Relaxed structures: amorphous SiO2/HfO2 with an oxide layer of 75% Cs and 25% Rb

Each slab has the added oxide between SiO2 below and HfO2 above. Learned potentials melted, quenched and relaxed it. DFT then relaxed only its middle, for up to 12 steps.

A slab (Cs6Hf24O100Rb2Si24), relaxed in r2SCAN:
156
Lattice="10.5 0 0 0 10.5 0 0 0 30" pbc="T T F"
O 8.751 1.072 5.033
O 0.899 1.515 5.15
O 9.747 3.645 5.24
O 7.981 8.925 5.31
O 6.188 0.344 5.511
O 9.071 6.394 5.517
O 3.649 1.097 5.565
Si 9.928 2.061 5.621
Si 7.746 10.481 5.75
O 7.373 4.471 5.889
Si 8.949 4.845 6.022
Si 2.13 1.106 6.148
Si 8.864 7.868 6.192
O 10.311 8.581 6.271
Si 5.07 1.144 6.363
O 5.533 2.681 6.529
O 1.906 10.106 6.725
Si 6.373 3.944 7.04
O 9.815 1.931 7.25
O 2.064 2.247 7.282
O 8.029 0.079 7.356
O 5.334 5.141 7.381
Si 0.784 9.171 7.408
O 9.45 4.824 7.579
O 8.181 7.773 7.677
O 4.922 0.519 7.863
O 1.421 7.861 8.094
Si 9.256 0.728 8.188
O 7.304 3.575 8.333
O 10.433 10.126 8.42
O 3.167 4.187 8.53
Si 4.35 5.271 8.649
Si 2.384 2.801 8.745
O 3.718 6.763 8.729
Si 8.525 4.52 8.877
Si 2.686 7.921 9.174
Si 4.21 0.345 9.301
Si 7.984 7.484 9.271
O 3.42 9.409 9.319
O 7.953 5.89 9.421
O 3.258 1.648 9.518
O 9.06 1.407 9.61
O 1.021 2.813 9.639
O 5.135 4.924 9.985
O 9.272 3.889 10.146
O 6.625 7.863 10.115
O 9.211 8.15 10.1
Si 10.079 2.501 10.313
O 5.328 0.553 10.51
O 2.006 7.533 10.556
Si 6.532 1.603 10.937
O 6.11 3.066 11.492
Si 5.498 4.59 11.512
Si 6.52 7.406 11.721
Si 9.339 8.42 11.715
O 10.111 2.003 11.832
O 6.527 5.769 11.946
O 7.568 0.981 11.976
O 9.648 9.959 12.018
Si 1.684 7.352 12.124
O 0.082 7.576 12.32
O 7.929 7.93 12.377
O 5.189 8.009 12.364
O 4.235 4.497 12.472
Si 9.115 0.887 12.628
O 1.994 5.84 12.586
O 2.617 8.396 12.931
Cs 3.207 1.248 13.349
Si 3.184 5.198 13.557
Si 4.108 8.098 13.656
Cs 10.005 4.333 13.959
O 9.164 1.106 14.158
O 3.963 6.523 14.179
O 2.615 4.129 14.536
O 4.444 9.218 14.677
Cs 9.429 8.707 15.778
O 9.423 5.808 16.133
Cs 6.822 1.221 16.416
Cs 1.652 1.561 16.835
Cs 6.075 5.737 16.806
Rb 2.42 5.552 17.167
O 1.157 9.279 17.55
O 4.301 3.546 17.733
O 7.209 9.159 17.675
O 7.984 3.657 17.854
Hf 9.412 5.11 17.881
Rb 4.229 9.052 17.871
O 0.47 3.835 18.105
O 0.089 6.539 19.032
O 8.314 6.481 19.034
Hf 0.865 8.511 19.247
O 5.992 1.763 19.403
O 5.803 7.29 19.444
O 2.548 7.431 19.416
Hf 7.518 8.382 19.36
O 9.455 1.652 19.538
Hf 4.411 3.242 19.577
O 2.444 2.285 19.663
Hf 7.71 2.953 19.714
O 9.445 8.977 19.892
Hf 0.535 3.193 20.011
O 6.27 4.27 20.221
O 9.183 4.266 20.312
O 3.889 5.011 20.369
O 1.041 10.119 20.539
O 4.136 10.213 20.529
O 7.382 9.915 20.778
Hf 9.57 6.183 20.902
Hf 9.444 0.299 20.984
O 1.037 4.821 20.968
Hf 5.764 6.094 20.988
Hf 2.48 6.289 21.037
Hf 5.835 0.625 21.094
Hf 2.558 0.803 21.086
O 7.711 1.858 21.528
O 7.702 6.959 21.493
O 0.669 7.342 21.533
O 0.626 1.86 21.585
O 4.277 2.073 21.564
O 4.206 7.213 21.654
O 2.453 0.747 23.182
O 5.957 0.745 23.182
O 9.451 0.752 23.184
O 2.451 5.995 23.186
O 5.952 5.996 23.184
O 9.459 6.002 23.189
O 2.454 3.273 23.379
O 5.956 3.272 23.378
O 9.454 3.28 23.375
O 2.454 8.522 23.38
O 5.955 8.522 23.379
O 9.456 8.528 23.378
Hf 0.702 2.161 23.664
Hf 4.203 2.159 23.666
Hf 7.706 2.16 23.668
Hf 0.704 7.409 23.673
Hf 4.204 7.409 23.669
Hf 7.706 7.411 23.668
Hf 2.453 4.744 24.77
Hf 5.955 4.744 24.767
Hf 9.455 4.746 24.77
Hf 2.455 9.995 24.766
Hf 5.956 9.995 24.767
Hf 9.455 9.998 24.768
O 0.703 0.79 25.137
O 4.204 0.788 25.139
O 7.702 0.788 25.142
O 0.704 6.039 25.149
O 4.202 6.037 25.142
O 7.702 6.038 25.14
O 0.702 3.596 25.193
O 4.205 3.596 25.192
O 7.706 3.597 25.195
O 0.704 8.849 25.196
O 4.205 8.847 25.193
O 7.706 8.847 25.195

A slab (Cs6Hf24O100Rb2Si24), relaxed in r2SCAN:
156
Lattice="10.5 0 0 0 10.5 0 0 0 31" pbc="T T F"
O 8.5 3.417 5.236
O 6.526 1.433 5.755
Si 7.221 2.867 6.156
O 3.839 0.305 6.324
O 5.876 3.805 6.369
Si 9.366 3.855 6.626
Si 5.399 0.698 6.721
O 0.466 3.497 6.846
O 9.153 5.465 6.778
O 6.089 9.77 6.989
O 1.533 9.385 7.175
Si 2.679 0.043 7.472
O 8.234 2.994 7.508
O 3.312 3.668 7.469
O 7.688 7.738 7.566
O 1.906 1.447 7.704
Si 4.943 3.433 7.679
Si 1.785 3.06 7.771
O 5.182 1.82 7.911
Si 8.811 6.591 7.899
O 10.291 7.312 8.091
Si 6.584 8.789 8.156
Si 1.046 8.331 8.354
O 2.461 7.602 8.797
O 5.242 8.067 8.778
O 3.459 9.999 8.818
O 5.672 4.279 8.859
O 8.081 5.749 9.096
O 7.314 9.8 9.205
O 1.367 3.552 9.267
Si 3.756 8.474 9.35
O 0.505 9.265 9.568
Si 6.878 4.873 9.794
O 3.519 4.699 10.177
O 7.5 3.65 10.623
Si 2.094 4.1 10.59
Si 7.453 10.209 10.757
O 5.94 5.75 10.863
O 3.944 8.361 10.942
O 7.114 1.27 11.011
Si 0.023 9.38 11.119
O 9.046 10.078 11.154
Si 4.65 4.874 11.338
Rb 9.808 2.401 11.431
O 1.366 5.272 11.474
O 6.557 9.13 11.542
O 2.148 2.842 11.629
O 5.169 3.374 11.646
Si 6.646 2.673 11.786
O 1.085 10.363 11.878
O 10.446 8.019 12.001
Si 4.991 8.94 12.108
O 4.529 0.002 12.252
O 3.792 5.489 12.596
Si 2.177 5.558 12.886
O 7.509 3.361 13.068
O 6.041 1.571 13.234
Si 2.206 2.727 13.268
O 5.062 8.105 13.428
Si 1.468 0.016 13.476
O 1.707 6.906 13.608
Si 0.276 7.78 13.613
Si 4.423 0.804 13.679
O 1.083 1.624 13.723
O 3.66 2.284 13.737
O 1.858 4.231 13.832
O 2.951 10.393 14.041
O 0.616 9.319 14.2
Si 7.084 2.327 14.301
Cs 6.82 5.983 14.477
O 9.688 7.114 14.512
Cs 7.737 9.435 14.466
O 8.329 1.612 14.9
O 5.088 0.477 15.194
O 6.047 2.898 15.47
Cs 3.874 8.356 16.003
Si 5.342 1.635 16.339
O 6.777 8.179 16.88
Cs 2.443 4.445 16.959
O 3.967 1.933 17.145
Rb 9.75 7.833 17.303
Cs 8.816 2.916 17.391
O 6.326 1.346 17.593
O 7.968 6.011 18.495
O 4.497 4.101 18.637
Hf 6.583 7.507 18.612
O 4.81 6.721 18.77
Hf 5.007 2.27 18.996
Cs 1.351 0.217 19.188
O 9.18 1.571 19.951
O 6.52 9.028 20.02
O 6.468 3.85 20.091
O 9.961 4.186 20.117
O 1.687 7.42 20.072
O 9.425 9.323 20.088
O 3.489 1.93 20.215
Hf 4.727 5.309 20.226
Hf 8.145 5.183 20.288
O 6.175 1.287 20.482
O 2.672 4.698 20.467
Hf 7.929 0.141 20.61
Hf 0.876 5.664 20.857
O 6.596 6.407 20.859
O 9.449 6.579 20.949
O 1.081 1.749 21.54
Hf 9.833 2.619 21.611
O 4.255 6.865 21.594
Hf 2.651 3 21.674
Hf 9.903 8.343 21.747
Hf 6.512 2.743 21.845
Hf 2.616 8.071 21.793
Hf 5.95 8.137 21.775
O 4.646 3.825 22.112
O 8.113 1.439 22.207
O 8.069 4.077 22.164
O 7.961 9.17 22.229
O 4.396 9.335 22.208
O 1.068 9.428 22.189
O 0.926 4.144 22.274
O 1.11 6.823 22.427
O 2.762 2.915 23.89
O 6.259 2.919 23.893
O 9.765 2.923 23.888
O 2.764 8.167 23.881
O 6.263 8.171 23.886
O 9.763 8.172 23.889
O 2.765 0.194 24.084
O 6.266 0.198 24.078
O 9.765 0.199 24.076
O 2.763 5.441 24.077
O 6.265 5.445 24.08
O 9.762 5.449 24.087
Hf 1.01 4.33 24.372
Hf 4.513 4.326 24.371
Hf 8.014 4.333 24.374
Hf 1.014 9.581 24.367
Hf 4.515 9.58 24.368
Hf 8.015 9.582 24.368
Hf 2.764 1.664 25.474
Hf 6.265 1.664 25.474
Hf 9.765 1.666 25.47
Hf 2.765 6.914 25.465
Hf 6.265 6.917 25.469
Hf 9.764 6.92 25.474
O 1.01 2.958 25.846
O 8.016 2.958 25.844
O 1.016 8.21 25.84
O 4.513 8.209 25.839
O 8.013 8.211 25.842
O 1.013 0.516 25.896
O 4.517 0.517 25.895
O 8.015 0.516 25.896
O 4.51 2.959 25.85
O 1.016 5.768 25.898
O 4.514 5.768 25.891
O 8.012 5.769 25.902

A slab (Cs6Hf24O100Rb2Si24), relaxed in r2SCAN:
156
Lattice="10.5 0 0 0 10.5 0 0 0 30" pbc="T T F"
O 1.021 2.878 5.233
O 8.848 3.365 5.213
O 9.662 0.844 5.364
O 3.728 3.622 5.399
O 1.872 5.429 5.42
O 8.555 5.945 5.443
O 8.934 8.699 5.361
O 5.6 1.878 5.701
O 6.349 4.383 5.695
Si 10.038 2.383 5.753
Si 2.183 3.877 5.829
Si 7.954 4.515 5.959
O 3.03 7.819 6.047
Si 5.149 3.364 6.147
Si 8.817 10.15 6.096
Si 9.135 7.288 6.162
O 4.617 9.996 6.216
O 7.244 10.468 6.212
O 0.26 7.228 6.34
Si 1.817 6.752 6.375
Si 5.798 0.552 6.592
Si 4.233 8.568 6.882
O 5.679 7.827 7.077
O 10.024 2.492 7.381
O 2.139 3.711 7.45
O 8.223 7.359 7.521
O 8.171 4.303 7.575
O 9.385 9.998 7.597
O 4.959 3.397 7.775
O 2.187 6.271 7.887
O 5.723 0.973 8.174
Si 6.803 7.678 8.246
Si 9.48 3.697 8.323
O 0.044 4.913 8.426
O 3.749 8.803 8.396
O 1.15 9.013 8.394
Si 1.66 4.864 8.482
Si 4.986 2.241 8.88
Si 10.202 9.527 8.878
O 6.885 9.107 8.961
O 6.322 6.554 9.319
O 3.631 1.525 9.421
Si 2.435 8.81 9.367
O 9.43 8.47 9.761
O 9.257 3.221 9.871
O 2.289 4.546 9.901
O 10.335 0.272 9.963
O 5.522 2.891 10.289
O 2.305 7.544 10.375
Si 6.751 9.469 10.51
O 2.632 9.992 10.506
Si 3.916 0.435 10.611
O 5.267 10.092 10.631
Si 6.035 6.658 10.905
O 7.818 0.015 11.079
O 4.495 6.543 11.342
Si 9.671 3.022 11.44
O 6.67 8.089 11.421
Si 9.479 10.488 11.353
Si 2.093 4.396 11.479
Cs 9.768 6.756 11.634
O 6.828 5.489 11.665
Si 4.79 2.821 11.763
O 0.677 3.649 11.762
Si 3.022 7.149 11.803
O 4.148 1.323 11.986
O 9.671 1.531 12.005
O 3.465 3.724 12.019
O 2.086 5.827 12.231
O 8.604 3.801 12.396
O 9.836 9.511 12.537
O 5.966 3.238 12.802
Si 7.153 4.421 12.858
O 3.132 8.128 13.019
Cs 1.777 0.291 13.565
Cs 6.74 0.435 14.146
Rb 5.831 7.506 14.169
O 7.251 5.066 14.293
Cs 3.391 4.952 15.008
O 3.686 2.173 15.311
Cs 9.291 7.176 15.319
Rb 9.168 3.46 15.879
O 6.955 8.346 16.31
O 0.759 5.215 16.553
O 6.201 1.256 16.805
Cs 2.101 8.37 16.825
Hf 4.353 1.943 17.016
O 5.231 3.68 17.927
O 3.312 0.353 17.982
O 0.216 2.837 18.199
O 2.807 2.993 18.197
Hf 1.454 4.663 18.212
O 2.879 6.123 18.189
O 8.188 6.377 18.209
Hf 7.045 8.218 18.178
O 0.496 10.267 18.177
O 8.306 10.005 18.267
O 7.874 3.046 18.403
Hf 6.98 1.02 18.622
O 5.641 6.742 18.635
Hf 1.455 1.341 18.745
Hf 6.72 4.857 18.763
O 5.8 9.677 18.921
O 0.028 4.93 19.637
O 0.117 8.092 19.65
O 5.301 1.539 19.667
Hf 9.394 3.02 19.803
Hf 3.987 6.452 19.771
Hf 9.686 9.897 19.752
Hf 4.118 10.222 19.792
Hf 4.141 3.228 19.86
Hf 9.387 6.599 19.883
O 3.322 8.365 20.13
O 0.113 1.285 20.231
O 5.369 4.789 20.235
O 2.832 1.343 20.343
O 8.123 1.309 20.306
O 2.786 4.746 20.328
O 8.065 4.771 20.327
O 8.091 8.262 20.26
O 9.276 3.057 21.949
O 4.029 3.06 21.968
O 4.027 6.558 21.968
O 9.277 6.552 21.953
O 4.03 10.054 21.967
O 9.277 10.058 21.951
O 6.748 6.555 22.146
O 6.749 10.053 22.143
O 1.501 3.056 22.156
O 6.748 3.053 22.152
O 1.503 6.552 22.158
O 1.504 10.057 22.157
Hf 7.865 1.303 22.43
Hf 7.866 4.804 22.431
Hf 7.867 8.304 22.431
Hf 2.618 1.307 22.45
Hf 2.619 4.804 22.454
Hf 2.62 8.306 22.451
Hf 0.025 3.054 23.539
Hf 0.029 6.551 23.541
Hf 5.285 6.553 23.547
Hf 0.028 10.055 23.538
Hf 5.286 10.051 23.546
Hf 5.284 3.052 23.55
O 3.988 1.307 23.922
O 9.233 1.309 23.904
O 3.99 4.808 23.927
O 9.234 4.803 23.906
O 3.989 8.305 23.927
O 9.235 8.305 23.905
O 1.174 1.304 23.971
O 6.432 1.298 23.964
O 1.176 4.801 23.975
O 6.433 4.805 23.964
O 1.175 8.304 23.968
O 6.433 8.304 23.962

A slab (Cs6Hf24O100Rb2Si24), relaxed in r2SCAN:
156
Lattice="10.5 0 0 0 10.5 0 0 0 30" pbc="T T F"
O 0.058 4.29 5.016
O 0.013 8.662 5.008
O 9.067 2.102 5.124
O 8.322 10.027 5.086
O 1.52 6.485 5.258
O 8.272 7.332 5.281
O 2.578 8.879 5.347
O 6.614 1.457 5.405
O 2.605 4.09 5.38
O 8.034 4.657 5.478
Si 9.26 3.594 5.684
Si 1.286 8.006 5.736
Si 9.034 8.709 5.657
Si 8.101 0.973 5.76
Si 1.323 4.971 5.755
O 4.821 10.1 5.771
O 4.25 2.17 5.864
O 4.728 7.453 5.902
O 4.949 4.838 6.203
Si 3.943 8.838 6.197
Si 5.319 1.043 6.261
Si 3.852 3.66 6.293
Si 8.076 6.075 6.285
Si 5.199 6.271 6.907
O 6.773 6.34 7.168
O 9.481 3.463 7.301
O 1.049 8.034 7.348
O 9.126 8.83 7.281
O 8.233 0.871 7.383
O 1.112 4.947 7.383
O 9.29 6.03 7.366
O 3.565 8.89 7.776
O 5.707 0.946 7.851
O 3.523 3.583 7.853
Si 10.117 4.784 8.005
Si 10.39 8.672 8.284
O 4.507 6.543 8.355
Si 7.152 0.854 8.602
O 1.491 1.993 8.63
O 0.31 10.14 8.829
Si 3.856 7.859 9.023
Si 2.555 3.233 9.113
O 7.626 2.241 9.411
O 9.715 4.301 9.505
O 10.014 7.704 9.532
Si 0.764 0.94 9.633
O 7.004 10.146 9.654
O 2.001 4.617 9.753
O 2.603 7.322 9.857
O 5.082 8.322 9.999
O 4.415 0.239 10.095
Si 8.945 2.964 10.129
O 10.01 1.725 10.311
Cs 6.01 5.119 10.301
O 3.416 2.592 10.359
Si 5.643 9.758 10.494
O 1.839 0.546 10.809
Si 2.245 5.935 10.762
Si 3.378 1.089 10.988
Si 9.945 7.255 11.158
O 8.742 6.158 11.443
O 0.812 6.351 11.396
O 8.441 3.489 11.553
O 3.32 5.633 11.86
O 9.856 8.5 12.114
O 5.953 9.887 12.053
O 3.841 0.99 12.522
Si 8.447 4.909 12.531
Cs 8.869 0.552 12.937
O 6.946 5.075 13.047
Rb 4.723 3.699 13.227
Si 5.186 0.235 13.334
Cs 2.105 8.528 13.31
O 9.497 4.682 13.688
O 6.159 1.396 13.79
O 4.637 9.648 14.317
Cs 1.52 4.7 14.392
Cs 7.387 7.775 14.365
Rb 7.675 3.156 15.265
O 1.008 8.809 16.474
O 8.86 9.589 16.749
O 9.665 1.749 16.946
O 1.947 6.228 16.88
Cs 4.163 9.253 16.995
Hf 0.111 0.008 17.27
Si 1.098 7.495 17.453
O 7.331 4.18 18.235
O 10.156 7.106 18.204
O 1.767 0.713 18.333
O 4.442 3.993 18.258
O 4.678 6.856 18.448
O 7.417 7.398 18.36
O 2.018 3.685 18.471
Hf 8.181 9.231 18.524
Hf 8.636 2.502 18.55
Hf 3.091 5.648 18.605
O 7.649 0.699 18.654
O 4.843 0.949 18.685
O 9.8 4.26 18.808
O 2.011 7.878 18.752
Hf 3.328 2.222 18.932
Hf 8.523 5.83 18.959
O 10.106 9.674 19.141
Hf 5.809 4.137 19.749
O 10.072 1.926 19.758
O 6.54 9.294 19.881
O 1.492 5.692 19.954
Hf 0.783 3.755 20.086
Hf 5.612 7.436 20.133
Hf 6.119 0.779 20.162
Hf 0.894 0.419 20.334
O 7.197 2.575 20.336
O 6.961 5.694 20.403
Hf 0.713 7.581 20.351
O 2.14 1.967 20.61
O 4.485 2.801 20.558
O 4.276 5.56 20.572
O 9.378 6.345 20.731
O 1.758 9.305 20.929
O 4.231 8.372 21.079
O 10.05 3.546 21.733
O 5.095 0.85 21.933
O 2.125 4.008 21.89
O 1.829 7.122 22.033
O 10.322 0.633 22.13
O 10.149 8.303 22.074
O 6.733 7.517 22.19
O 7.637 0.391 22.272
Hf 3.24 5.685 22.436
Hf 8.666 2.237 22.539
Hf 3.526 2.34 22.471
Hf 8.224 5.998 22.457
O 7.529 4.076 22.612
Hf 3.132 8.947 22.693
O 2.674 0.416 22.808
O 4.553 4.236 22.963
Hf 8.804 9.42 23.219
Hf 0.724 3.921 23.382
O 4.168 7.142 23.442
O 9.857 5.417 23.503
Hf 0.512 7.229 23.599
Hf 6.012 0.556 23.674
Hf 0.897 0.7 23.84
O 8.734 7.492 23.905
O 4.715 9.47 23.901
O 10.046 2.378 24.047
O 2.045 2.472 23.992
Hf 6.139 3.827 24.045
O 1.82 5.61 24.024
Hf 6.022 7.729 24.005
O 1.596 8.889 24.085
O 4.817 2.119 24.204
O 7.33 2.137 24.165
O 7.101 9.442 24.438
O 6.47 5.777 24.52
O 9.863 10.178 24.612

A slab (Cs6Hf24O100Rb2Si24), relaxed in r2SCAN:
156
Lattice="10.5 0 0 0 10.5 0 0 0 30" pbc="T T F"
O 4.976 3.59 5.19
O 7.311 4.863 5.242
O 5.118 6.359 5.251
O 6.064 8.851 5.303
O 5.819 0.955 5.392
O 8.28 0.032 5.523
O 8.697 2.614 5.496
O 0.345 1.408 5.569
O 3.318 1.573 5.669
Si 5.746 4.946 5.707
Si 4.845 2.131 5.942
O 3.46 8.271 5.906
Si 6.719 10.214 5.927
O 9.864 5.05 6
Si 5.002 7.804 5.98
Si 9.296 1.217 6.073
Si 8.514 4.124 6.054
Si 1.825 1.175 6.247
O 1.703 10.051 6.252
O 1.164 7.209 6.457
Si 2.095 8.552 6.732
Si 0.31 5.913 7.032
O 5.679 4.941 7.339
O 1.847 2.175 7.535
O 5.481 2.404 7.452
O 7.958 3.794 7.551
O 5.318 7.782 7.58
O 6.62 9.999 7.565
O 9.252 0.925 7.702
O 1.253 4.799 7.764
Si 6.4 3.652 8.023
O 9.771 6.56 8.057
O 2.117 8.838 8.331
Si 1.799 3.466 8.513
Si 5.643 9.071 8.514
O 8.858 8.914 8.731
O 4.357 10.012 8.832
Si 9.012 0.011 9.008
O 3.173 3.917 9.228
Si 9.437 7.479 9.355
Si 2.825 9.846 9.366
O 6.689 3.078 9.512
O 2.395 0.892 9.692
O 0.792 2.936 9.71
O 10.405 0.284 9.812
O 6.19 8.551 9.928
O 7.837 0.504 10.001
O 5.552 5.128 9.969
O 8.427 6.604 10.244
Si 0.948 1.415 10.262
Si 4.067 4.697 10.349
O 0.236 7.799 10.306
O 2.423 9.22 10.797
Si 6.261 3.713 10.943
O 3.221 5.923 10.976
O 4.61 3.56 11.448
Si 1.128 8.47 11.475
Si 6.052 8.481 11.544
Si 7.457 0.777 11.554
O 6.672 2.164 11.79
O 7.258 4.692 11.809
Si 8.05 6.152 11.789
O 0.866 1.467 11.886
O 4.524 8.142 12.003
Rb 3.991 0.954 12.083
O 6.469 10.014 12.055
O 7.002 7.378 12.211
Si 3.469 6.88 12.306
O 0.267 9.472 12.404
O 8.804 0.728 12.468
O 1.921 7.471 12.477
O 9.232 6.08 12.808
Si 10.396 0.503 12.878
Cs 0.994 4.498 12.976
O 3.792 6.065 13.592
O 0.129 0.824 14.391
Cs 5.508 4.004 14.389
Rb 8.058 10.273 15.39
Cs 9.081 6.947 15.515
Cs 8.924 3.208 15.666
Cs 3.234 1.287 16.017
Cs 3.063 7.046 15.992
O 6.218 1.589 16.382
O 0.833 5.162 16.395
O 6.789 5.339 16.359
O 7.487 3.388 18.224
O 4.936 3.529 18.217
Hf 6.386 5.194 18.172
O 7.639 7.199 18.225
O 7.44 10.321 18.248
O 2.14 0.017 18.268
Hf 6.245 1.709 18.298
O 2.17 3.196 18.275
O 10.134 3.225 18.348
Hf 0.865 4.9 18.267
O 5.036 7.004 18.317
O 0.048 7.072 18.324
O 4.911 10.308 18.305
O 10.141 10.488 18.385
Hf 6.326 8.693 18.798
Hf 0.847 8.857 18.772
Hf 0.97 1.649 18.891
O 2.557 5.501 19.234
Hf 3.675 3.432 19.757
Hf 8.732 3.451 19.847
Hf 8.906 6.907 19.811
O 2.523 8.492 19.751
Hf 3.626 10.446 19.816
O 7.702 5.262 19.882
Hf 3.825 6.858 19.913
Hf 8.714 10.497 19.891
O 7.653 1.68 20.021
O 2.424 1.647 20.244
O 4.906 1.707 20.156
O 10.206 5.17 20.21
O 7.707 8.691 20.261
O 10.162 1.661 20.401
O 4.877 5.129 20.37
O 4.981 8.708 20.37
O 10.231 8.745 20.36
O 3.785 3.434 21.997
O 9.036 3.43 21.997
O 3.788 6.927 21.992
O 9.035 6.932 21.992
O 3.785 10.444 21.989
O 9.034 10.442 21.988
O 1.061 3.432 22.196
O 6.311 3.429 22.186
O 1.058 6.929 22.189
O 6.309 6.925 22.193
O 1.058 10.434 22.186
O 6.308 10.429 22.189
Hf 5.192 1.679 22.478
Hf 10.442 1.682 22.481
Hf 5.192 5.176 22.483
Hf 10.444 5.179 22.484
Hf 5.198 8.678 22.479
Hf 10.445 8.682 22.476
Hf 2.529 3.431 23.583
Hf 7.776 3.427 23.579
Hf 2.53 6.929 23.575
Hf 7.78 6.926 23.578
Hf 2.529 10.434 23.573
Hf 7.781 10.431 23.575
O 3.822 8.683 23.945
O 9.072 8.683 23.945
O 1.376 1.679 24.007
O 3.818 1.682 23.951
O 6.625 1.679 24.004
O 9.067 1.679 23.953
O 1.38 5.183 24.01
O 3.82 5.181 23.956
O 6.628 5.175 24.008
O 9.068 5.181 23.952
O 1.383 8.682 23.998
O 6.633 8.677 24.004

A slab (Cs6Hf24O100Rb2Si24), relaxed in r2SCAN:
156
Lattice="10.5 0 0 0 10.5 0 0 0 31" pbc="T T F"
O 4.485 0.013 5.096
O 4.401 7.62 5.159
O 4.502 2.638 5.643
O 2.312 8.982 5.736
Si 3.951 9.093 5.695
O 3.802 5.15 5.838
Si 5.057 1.201 6.093
O 6.688 1.162 6.258
Si 4.222 6.594 6.44
O 2.048 3.235 6.471
Si 3.596 3.694 6.487
O 0.42 6.954 6.873
Si 1.615 8.083 6.946
O 8.996 0.065 7.145
O 10.227 4.294 7.096
O 5.656 6.439 7.182
O 4.698 9.013 7.159
O 8.428 6.353 7.372
O 2.917 7.122 7.354
Si 7.608 0.792 7.574
O 4.47 0.941 7.611
Si 0.862 3.185 7.571
Si 9.959 5.845 7.612
O 0.916 9.347 7.747
O 0.477 1.61 7.754
Si 10.395 0.1 8.008
O 4.059 3.789 8.034
Si 6.963 6.134 8.074
Si 5.059 10.08 8.307
O 8.03 2.126 8.446
O 6.933 4.547 8.365
O 6.671 10.283 8.473
O 1.39 3.783 8.997
O 10.139 5.692 9.22
Si 7.165 3.22 9.27
O 6.792 7.134 9.334
O 5.751 2.502 9.51
Si 4.256 3.103 9.533
O 9.948 10.462 9.568
O 4.643 9.791 9.811
Si 0.741 4.825 10.06
O 3.352 1.902 10.218
Rb 4.072 7.034 10.182
O 0.469 8.15 10.224
O 7.82 3.77 10.643
O 4.267 4.316 10.612
O 1.765 5.975 10.627
Si 9.887 9.278 10.654
Si 7.183 7.607 10.846
O 8.51 8.476 10.792
O 7.014 0.451 11.137
Si 5.707 10.127 11.123
O 0.156 4.1 11.369
Si 1.055 7.22 11.423
O 6.01 8.517 11.514
O 7.242 6.233 11.674
Si 3.414 1.384 11.799
Si 7.401 4.644 11.959
O 4.567 0.268 12.116
O 10.341 9.786 12.135
O 2.071 0.575 12.242
O 2.004 8.281 12.228
Si 4.395 4.217 12.289
O 10.379 6.537 12.308
O 6.05 4.011 12.572
O 3.739 2.727 12.658
Si 10.271 4.922 12.768
Si 1.35 9.719 12.832
O 8.658 4.555 12.983
O 3.822 5.48 12.972
Cs 8.576 1.381 13.251
O 0.577 4.665 14.057
O 1.308 9.576 14.395
Cs 4.514 8.748 14.476
Cs 8.988 7.461 14.965
O 5.96 6.393 15.423
Cs 2.833 5.73 15.767
O 9.587 0.253 15.853
Cs 6.056 3.608 15.904
Cs 0.293 2.993 16.138
Hf 0.681 9.923 16.433
O 2.079 0.801 16.622
Si 6.346 6.858 16.886
O 1.061 7.921 16.916
O 6.973 8.405 16.988
O 4.637 10.304 17.151
O 7.432 5.79 17.505
O 5.032 7.165 17.854
Hf 3.339 1.059 18.129
Rb 8.207 1.266 18.188
O 4.19 2.868 18.312
Hf 5.598 9.073 18.303
O -0.001 9.874 18.467
O 9.483 3.815 18.553
O 1.335 5.487 18.804
Hf 0.785 7.371 18.787
O 1.51 2.081 19.039
O 9.357 7.146 19.101
Hf 8.195 5.168 19.245
O 2.55 10.107 19.351
O 6.774 3.819 19.459
O 5.029 0.751 19.622
O 7.19 9.605 19.614
Hf 0.572 3.864 19.753
Hf 0.642 0.467 19.995
Hf 5.169 2.899 20.055
O 4.792 8.477 20.204
O 7.107 6.587 20.324
Hf 8.446 8.272 20.498
O 1.419 7.974 20.64
O 10.145 2.051 20.869
O 9.857 5.097 20.993
Hf 3.022 9.086 20.999
O 4.466 4.942 21.107
O 9.686 9.771 21.173
Hf 6.055 10.365 21.225
O 6.562 1.841 21.329
Hf 5.395 6.718 21.363
O 1.593 3.66 21.529
O 1.679 0.317 21.801
O 4.182 2.45 21.861
O 6.891 8.482 22.007
O 9.361 7.48 22.249
O 4.241 10.224 22.202
O 3.722 7.575 22.417
Hf 3.201 4.092 22.639
Hf 0.445 2.338 22.7
Hf 0.028 5.795 22.93
O 6.312 6.134 23.068
Hf 10.397 9.266 23.074
O 6.613 0.216 23.221
Hf 5.777 2.289 23.195
O 2.068 5.586 23.366
Hf 2.972 0.495 23.601
O 10.162 3.92 23.647
O 10.12 0.752 23.744
Hf 7.834 7.538 23.682
O 2.22 2.423 23.773
O 7.642 2.627 23.939
O 4.854 4.047 23.875
O 1.686 9.55 23.904
O 0.6 7.461 24.152
Hf 2.691 7.619 24.156
O 8.776 9.218 24.3
O 4.688 1.238 24.425
O 8.898 5.96 24.389
Hf 5.728 9.803 24.838
Hf 8.41 0.876 24.859
Hf 5.495 5.76 24.898
O 3.808 9.352 24.857
O 6.293 7.831 25.009
Hf 8.534 4.003 25.073
O 3.741 6.492 25.4
O 6.88 4.762 25.872
O 6.968 0.184 26.029
O 9.132 2.347 25.978
